Relaxed point defects in ZrSc4N4 (R-3m)

Each is one defect in a periodic cell, named by the atoms that it adds and removes. Nearby atoms may have rearranged, and its site needn't be the most stable one. Unless it was free, the lattice is the bulk crystal's, which may come from another functional.

One interstitial H atom (HN28Sc28Zr7), relaxed in r2SCAN with the lattice free:
64
Lattice="-8.0275 -2.7808 0 14.4494 -2.7808 0 24.0824 -4.6347 13.1784" pbc="T T T"
Zr -4.817 -2.78 0.006
Zr -1.601 -2.781 0.008
Zr 1.607 -2.78 0.008
Zr 4.819 -2.781 0.012
Zr 8.033 -2.779 0.006
Zr 11.242 -2.784 0.006
Zr 14.451 -2.782 0.008
N 1.609 -4.633 1.314
N 4.819 -4.634 1.315
N 8.028 -4.635 1.314
N 11.242 -4.636 1.314
N 0.003 -1.854 1.319
N 3.214 -1.854 1.315
N 6.424 -1.854 1.315
Sc -3.209 -3.705 2.615
Sc 0.004 -3.704 2.623
Sc 3.212 -3.71 2.615
Sc 6.427 -3.708 2.615
Sc 9.635 -3.708 2.616
Sc 12.849 -3.711 2.623
Sc 16.054 -3.709 2.623
N 6.425 -5.557 3.98
N 9.632 -5.562 3.963
N 12.842 -5.564 3.98
N 16.062 -5.565 3.98
N 4.819 -2.781 3.967
N 8.032 -2.778 3.963
N 11.243 -2.784 3.963
Sc 4.816 -4.632 5.107
Sc 8.034 -4.625 5.113
Sc 11.23 -4.636 5.113
Sc 14.452 -4.635 5.146
Sc 17.667 -4.634 5.107
Sc 20.873 -4.639 5.107
Sc 9.642 -1.862 5.113
H 14.452 -4.635 7.055
Sc 9.642 -5.561 8.071
Sc 19.268 -5.562 8.062
Sc 22.477 -5.568 8.071
Sc 25.686 -5.556 8.071
Sc 28.899 -5.626 8.056
Sc 12.904 -5.531 8.056
Sc 16.003 -5.527 8.056
N 16.054 -7.412 9.213
N 19.268 -7.412 9.21
N 22.478 -7.421 9.213
N 25.696 -7.415 9.213
N 17.666 -4.637 9.21
N 20.871 -4.637 9.21
N 14.452 -4.635 9.346
Sc 25.698 -9.267 10.561
Sc 14.453 -6.485 10.574
Sc 17.657 -6.484 10.561
Sc 20.872 -6.496 10.561
Sc 24.085 -6.489 10.568
Sc 27.299 -6.491 10.574
Sc 30.503 -6.49 10.574
N 20.874 -8.339 11.883
N 24.088 -8.342 11.874
N 27.292 -8.344 11.883
N 30.51 -8.345 11.883
N 19.268 -5.562 11.869
N 22.478 -5.565 11.874
N 25.688 -5.559 11.874
